Relaxed structures: Im-3m Ir3Ge7(110) on P-4m2 InGaAs2(100) [zincblende (110)]

1 cell of Ir3Ge7(110) on 2 of InGaAs2(100), with [1-11] along [011]; the film is strained by −3.3% and −4.8% in the plane and +3.7% along its normal. The learned potential PET-MAD placed the film on the substrate, for up to three pairs of terminations. DFT then relaxed up to 6 Å on each side of the interface, with the rest of the substrate held and the rest of the film rigid, and the same atoms of each slab alone.

The interface (24 As, 12 Ga, 28 Ge, 12 In and 12 Ir atoms), relaxed in r2SCAN+rVV10:
88
Lattice="4.1287 5.929 0 -4.1287 5.929 0 0 0 50.4" pbc="T T F"
As -2.07 4.101 6.539
As 2.059 4.101 6.539
In -0.006 5.509 7.178
In -0.006 11.438 7.178
Ga -2.063 2.978 8.739
Ga 2.066 2.978 8.739
As 0 1.605 8.786
As 0 7.534 8.786
As -2.064 4.307 10.855
As 2.065 4.307 10.855
In 0.001 5.923 10.878
In 0.001 11.852 10.878
As 0 1.602 12.927
Ga -2.064 2.964 12.927
Ga 2.064 2.964 12.927
As 0 7.531 12.927
In 0 0 14.991
As -2.064 4.327 14.991
As 2.064 4.327 14.991
In 0 5.929 14.991
As 0 1.602 17.056
Ga -2.064 2.964 17.056
Ga 2.064 2.964 17.056
As 0 7.531 17.056
In 0 0 19.12
As -2.064 4.327 19.12
As 2.064 4.327 19.12
In 0 5.929 19.12
As 0 1.602 21.184
Ga -2.064 2.964 21.184
Ga 2.064 2.964 21.184
As 0 7.531 21.184
In 0 0 23.249
As -2.064 4.327 23.249
As 2.064 4.327 23.249
In 0 5.929 23.249
As 0.001 1.611 25.341
Ga -2.049 8.876 25.276
Ga 2.051 8.876 25.276
As 0.001 7.495 25.353
As -2.108 4.347 27.294
As 2.112 4.347 27.294
In 0.002 0.035 27.449
In 0.002 5.883 27.452
Ga -1.949 8.868 29.279
Ga 1.958 8.871 29.281
As 0.004 1.754 29.459
As 0.006 7.346 29.643
Ge -1.433 3.999 31.421
Ge 1.45 4 31.421
Ir 0.009 5.965 31.675
Ir 0.009 2.007 31.899
Ge -2.051 6.89 32.554
Ge 2.071 6.889 32.554
Ge -2.736 3.953 33.671
Ge -1.372 9.882 33.67
Ir 0.01 0.102 33.823
Ir 0.01 7.803 33.808
Ge 0.01 5.377 34.199
Ge 0.011 2.588 34.276
Ir -1.344 3.975 35.884
Ir 1.366 3.974 35.884
Ge -2.778 5.945 35.88
Ge 2.799 5.944 35.879
Ge -1.331 7.922 35.873
Ge 1.354 7.921 35.872
Ge 0.009 2.513 37.487
Ge 0.012 5.437 37.488
Ir 0.008 0.076 38.027
Ge -2.699 3.972 38.013
Ge 2.716 3.973 38.015
Ir 0.014 7.869 38.03
Ge -2.054 6.936 39.09
Ge 2.076 6.934 39.092
Ir 0.01 1.958 40.032
Ir 0.009 5.988 40.033
Ge -1.387 3.974 40.093
Ge 1.406 3.971 40.097
Ge 0.011 8.351 40.758
Ge 0.008 11.455 40.763
Ir -2.732 3.974 42.114
Ir 2.75 3.973 42.116
Ge -1.272 2.04 42.373
Ge 1.294 2.033 42.372
Ge -1.268 5.908 42.37
Ge 1.299 5.912 42.37
Ge 0.003 8.541 43.901
Ge 0.01 11.279 43.898

The strained slab of Im-3m Ir3Ge7(110) alone (28 Ge and 12 Ir atoms), relaxed in r2SCAN+rVV10:
40
Lattice="4.1287 5.929 0 -4.1287 5.929 0 0 0 25.6" pbc="T T F"
Ge -1.354 4.005 6.565
Ge 1.382 4.005 6.565
Ir 0.014 2.087 6.96
Ir 0.014 5.923 6.961
Ge -2.051 6.97 7.651
Ge 2.078 6.969 7.651
Ge -2.762 4.005 8.78
Ge -1.339 9.934 8.78
Ir 0.014 0.165 8.932
Ir 0.014 7.845 8.932
Ge 0.014 2.566 9.363
Ge 0.014 5.443 9.363
Ir -1.339 4.005 10.986
Ir 1.367 4.004 10.986
Ge -2.772 5.984 10.996
Ge 2.8 5.983 10.995
Ge -1.328 7.954 10.997
Ge 1.357 7.953 10.996
Ge 0.012 2.543 12.604
Ge 0.015 5.466 12.604
Ir 0.012 0.106 13.143
Ge -2.695 4.002 13.129
Ge 2.719 4.002 13.132
Ir 0.017 7.898 13.146
Ge -2.051 6.966 14.206
Ge 2.079 6.963 14.208
Ir 0.013 1.987 15.148
Ir 0.012 6.018 15.149
Ge -1.383 4.003 15.21
Ge 1.409 4.001 15.214
Ge 0.014 8.38 15.875
Ge 0.012 11.485 15.879
Ir -2.728 4.004 17.231
Ir 2.753 4.003 17.233
Ge -1.269 2.07 17.489
Ge 1.298 2.062 17.489
Ge -1.265 5.938 17.487
Ge 1.302 5.941 17.487
Ge 0.006 8.571 19.018
Ge 0.013 11.308 19.014

The interface (24 As, 12 Ga, 28 Ge, 12 In and 12 Ir atoms), relaxed in r2SCAN+rVV10:
88
Lattice="4.1287 5.929 0 -4.1287 5.929 0 0 0 51.2" pbc="T T F"
As -0.004 1.472 6.801
As -0.004 7.401 6.801
Ga -2.068 8.5 7.57
Ga 2.061 8.5 7.57
In 0.001 0.029 9.036
In 0.001 5.958 9.036
As -2.065 4.346 9.231
As 2.063 4.346 9.231
As 0.002 1.565 11.207
As 0.002 7.494 11.207
Ga -2.063 8.873 11.272
Ga 2.066 8.873 11.272
In 0 0 13.308
As -2.064 4.327 13.308
As 2.064 4.327 13.308
In 0 5.929 13.308
As 0 1.602 15.372
Ga -2.064 2.964 15.372
Ga 2.064 2.964 15.372
As 0 7.531 15.372
In 0 0 17.437
As -2.064 4.327 17.437
As 2.064 4.327 17.437
In 0 5.929 17.437
As 0 1.602 19.501
Ga -2.064 2.964 19.501
Ga 2.064 2.964 19.501
As 0 7.531 19.501
In 0 0 21.565
As -2.064 4.327 21.565
As 2.064 4.327 21.565
In 0 5.929 21.565
As 0 1.602 23.63
Ga -2.064 2.964 23.63
Ga 2.064 2.964 23.63
As 0 7.531 23.63
In -0.002 0.033 25.729
As -2.087 4.338 25.667
As 2.084 4.338 25.667
In -0.002 5.901 25.691
Ga -2.036 8.881 27.7
Ga 2.032 8.881 27.7
As -0.002 1.654 27.786
As -0.002 7.498 27.763
As -2.226 4.426 29.649
As 2.218 4.426 29.65
In -0.004 5.878 29.802
In -0.004 0.346 30.073
Ge -1.386 3.694 31.834
Ge 1.377 3.694 31.834
Ir -0.005 1.751 32.298
Ir -0.005 5.63 32.456
Ge -2.072 6.688 32.959
Ge 2.063 6.688 32.959
Ge -1.375 9.654 34.189
Ge 1.366 9.654 34.189
Ir -0.005 7.574 34.342
Ir -0.005 11.741 34.32
Ge -0.005 2.305 34.771
Ge -0.005 5.123 34.84
Ir -1.364 3.707 36.425
Ir 1.355 3.706 36.426
Ge -2.8 5.685 36.387
Ge 2.79 5.684 36.386
Ge -1.339 7.666 36.401
Ge 1.33 7.665 36.4
Ge -0.007 2.245 38.016
Ge -0.003 5.169 38.016
Ge -1.429 9.634 38.544
Ge 1.415 9.634 38.541
Ir -0.002 7.601 38.558
Ir -0.007 11.666 38.555
Ge -2.07 6.669 39.618
Ge 2.06 6.666 39.62
Ir -0.006 1.69 40.56
Ge -1.402 3.706 40.622
Ge 1.39 3.704 40.626
Ir -0.007 5.72 40.561
Ge -0.004 8.083 41.287
Ge -0.007 11.188 41.291
Ir -1.394 9.634 42.645
Ir 1.382 9.635 42.643
Ge -1.284 5.64 42.899
Ge 1.283 5.644 42.899
Ge -2.85 7.694 42.901
Ge 2.841 7.701 42.901
Ge -0.013 8.274 44.43
Ge -0.005 11.011 44.426

The interface (24 As, 12 Ga, 28 Ge, 12 In and 12 Ir atoms), relaxed in r2SCAN+rVV10:
88
Lattice="4.1287 5.929 0 -4.1287 5.929 0 0 0 50.4" pbc="T T F"
As -0.004 1.472 6.644
As -0.004 7.401 6.644
Ga -2.068 8.5 7.413
Ga 2.061 8.5 7.413
In 0.001 0.029 8.879
In 0.001 5.958 8.879
As -2.065 4.346 9.073
As 2.063 4.346 9.073
As 0.002 1.565 11.049
As 0.002 7.494 11.049
Ga -2.063 8.873 11.115
Ga 2.066 8.873 11.115
In 0 0 13.15
As -2.064 4.327 13.15
As 2.064 4.327 13.15
In 0 5.929 13.15
As 0 1.602 15.215
Ga -2.064 2.964 15.215
Ga 2.064 2.964 15.215
As 0 7.531 15.215
In 0 0 17.279
As -2.064 4.327 17.279
As 2.064 4.327 17.279
In 0 5.929 17.279
As 0 1.602 19.343
Ga -2.064 2.964 19.343
Ga 2.064 2.964 19.343
As 0 7.531 19.343
In 0 0 21.408
As -2.064 4.327 21.408
As 2.064 4.327 21.408
In 0 5.929 21.408
As 0 1.602 23.472
Ga -2.064 2.964 23.472
Ga 2.064 2.964 23.472
As 0 7.531 23.472
As -2.116 4.397 25.415
As 2.067 4.305 25.578
In -0.001 5.933 25.601
In 4.073 5.966 25.557
Ga 1.927 8.938 27.396
As -0.058 1.798 27.507
Ga -1.982 8.856 27.656
As 0.016 7.39 27.808
As -2.442 4.588 29.207
In 3.734 6.357 29.65
As 2.147 4.195 29.808
In -0.151 5.588 29.935
Ge 1.211 8.902 31
Ir -0.926 9.452 32.113
Ir -1.117 1.736 32.159
Ge 1.733 5.568 32.332
Ge -3.728 5.668 32.261
Ge -1.03 6.951 32.433
Ge -0.913 4.179 32.625
Ge 0.32 1.643 34.247
Ge 1.803 3.573 34.233
Ir -2.341 5.584 34.337
Ge 1.763 7.591 34.321
Ge 0.331 9.527 34.264
Ir 0.335 5.59 34.388
Ge -0.994 4.106 35.917
Ge -1.009 7.072 35.902
Ir -0.987 1.691 36.433
Ge -3.718 5.578 36.431
Ge 1.729 5.578 36.446
Ir -0.997 9.473 36.425
Ge 1.071 2.618 37.484
Ge 1.072 8.544 37.488
Ir -0.994 3.564 38.493
Ge -2.396 5.582 38.511
Ge 0.407 5.594 38.515
Ir -0.996 7.612 38.494
Ge 3.138 7.106 39.085
Ge -0.998 10 39.085
Ir -3.775 5.587 40.523
Ir 1.784 5.596 40.527
Ge -2.336 3.611 40.72
Ge 0.383 3.629 40.677
Ge -2.375 7.552 40.669
Ge 0.35 7.57 40.723
Ge -0.836 10.22 42.446
Ge 2.971 6.89 42.454
Ir -0.878 3.496 42.732
Ir -1.119 7.693 42.726
Ge -2.444 5.464 42.899
Ge 0.449 5.727 42.909
Ge 1.065 2.63 43.763

The strained slab of Im-3m Ir3Ge7(110) alone (28 Ge and 12 Ir atoms), relaxed in r2SCAN+rVV10:
40
Lattice="4.1287 5.929 0 -4.1287 5.929 0 0 0 25.6" pbc="T T F"
Ge 1.028 8.527 6.472
Ge 1.69 5.45 7.44
Ge -3.764 5.672 7.44
Ir -1.169 1.748 7.518
Ir -0.903 9.375 7.519
Ge -0.879 4.266 7.761
Ge -1.193 6.856 7.76
Ge 0.287 1.619 9.552
Ge 1.77 3.575 9.554
Ge 1.721 7.526 9.607
Ge 0.336 9.523 9.608
Ir 0.301 5.545 9.697
Ir -2.374 5.576 9.696
Ge -1.039 4.062 11.21
Ge -1.034 7.06 11.207
Ge -3.759 5.563 11.747
Ge 1.685 5.556 11.749
Ir -1.032 1.661 11.758
Ir -1.04 9.459 11.759
Ge 1.029 2.592 12.799
Ge 1.03 8.518 12.803
Ir -1.037 3.538 13.808
Ge -2.439 5.556 13.826
Ge 0.365 5.568 13.83
Ir -1.038 7.586 13.809
Ge 3.095 7.08 14.4
Ge -1.04 9.974 14.401
Ir -3.817 5.561 15.838
Ir 1.742 5.57 15.842
Ge -2.379 3.585 16.035
Ge 0.341 3.603 15.992
Ge -2.418 7.526 15.984
Ge 0.307 7.544 16.038
Ge 2.928 6.864 17.769
Ge -0.878 10.194 17.761
Ir -0.921 3.47 18.047
Ir -1.162 7.667 18.041
Ge -2.487 5.438 18.214
Ge 0.406 5.701 18.224
Ge 1.023 2.604 19.078
